Relaxed point defects in TiRh7 (Fm-3m)

Each is one defect in a periodic cell, named by the atoms that it adds and removes. Nearby atoms may have rearranged, and its site needn't be the most stable one. Unless it was free, the lattice is the bulk crystal's, which may come from another functional.

One Ti vacancy (Rh42Ti5), relaxed in r2SCAN:
47
Lattice="7.6188 -3.8094 3.8094 7.6188 3.8094 -3.8094 -3.8094 3.8094 7.6188" pbc="T T T"
Rh 3.809 1.905 -1.905
Rh 7.618 1.91 -1.91
Rh 5.718 3.809 -1.908
Rh 3.792 0.002 -0.002
Ti 7.619 0 0
Rh 11.445 -0.002 0.002
Rh 5.721 1.904 0
Rh 9.518 1.901 0.001
Ti 3.809 3.812 0.003
Rh 7.619 3.81 -0.018
Rh 3.809 -1.905 1.905
Rh 7.619 -1.91 1.91
Rh 1.902 -0.001 1.9
Rh 5.72 0.001 1.901
Rh 9.517 0 1.904
Rh 0 1.9 1.9
Rh 3.81 1.899 1.905
Rh 7.619 1.914 1.914
Rh 11.428 1.905 1.899
Rh 1.905 3.809 1.905
Rh 5.714 3.811 1.908
Rh 3.809 5.719 1.909
Rh 5.717 -1.909 3.809
Rh 9.519 -1.908 3.809
Ti 3.809 -0.031 3.779
Rh 7.619 -0.018 3.81
Rh -1.905 1.905 3.809
Rh 1.904 1.901 3.808
Rh 5.714 1.905 3.809
Rh 9.524 1.908 3.811
Ti 0 3.807 3.807
Rh 3.809 3.827 3.809
Ti 7.619 3.84 3.84
Rh 1.909 5.717 3.81
Rh 5.711 5.718 3.81
Rh 1.905 0 5.714
Rh 5.715 -0.002 5.711
Rh 0 1.905 5.719
Rh 3.809 1.895 5.704
Rh 7.619 1.91 5.714
Rh 1.911 3.81 5.715
Rh 5.708 3.809 5.717
Rh 9.526 3.81 5.718
Rh 3.81 -0.001 7.637
Rh 1.91 1.908 7.618
Rh 5.708 1.905 7.619
Rh 5.71 0.001 9.527

One Rh vacancy (Rh41Ti6), relaxed in r2SCAN:
47
Lattice="7.6188 -3.8094 3.8094 7.6188 3.8094 -3.8094 -3.8094 3.8094 7.6188" pbc="T T T"
Rh 7.62 1.916 -1.903
Ti 0 0.05 0.05
Rh 1.891 1.905 0.021
Rh 5.705 1.91 -0.003
Rh 9.53 1.911 -0.001
Ti 3.809 3.809 0
Rh 7.618 3.82 -0.011
Rh 3.809 -1.897 1.912
Rh 7.617 -1.903 1.916
Rh 1.887 0.025 1.904
Rh 5.708 -0.001 1.911
Rh 9.532 -0.003 1.91
Rh 13.346 0.021 1.905
Rh 3.795 1.903 1.906
Rh 7.619 1.905 1.905
Rh 11.443 1.906 1.903
Rh 1.891 3.788 1.904
Rh 5.705 3.812 1.899
Rh 3.809 5.728 1.919
Rh 5.732 -1.906 3.835
Ti 3.809 0 3.809
Rh 7.619 -0.011 3.82
Rh 1.887 1.906 3.784
Rh 5.708 1.899 3.81
Rh 9.532 1.899 3.812
Ti 0 3.76 3.76
Rh 3.801 3.815 3.808
Ti 7.619 3.815 3.815
Rh 1.905 5.714 3.809
Rh 5.727 5.71 3.815
Rh 1.911 0.001 5.708
Rh 5.732 -0.025 5.715
Rh 0.001 1.903 5.703
Rh 3.809 1.897 5.707
Rh 7.617 1.893 5.712
Rh -1.905 3.809 5.714
Rh 1.918 3.804 5.718
Rh 5.714 3.809 5.714
Rh 9.51 3.815 5.71
Rh 0 5.7 5.7
Rh 5.727 -1.905 7.598
Rh 3.818 -0.002 7.624
Rh 1.905 1.905 7.619
Rh 5.701 1.909 7.614
Rh -0.008 3.811 7.613
Ti 3.809 3.804 7.613
Rh 7.627 3.804 7.62
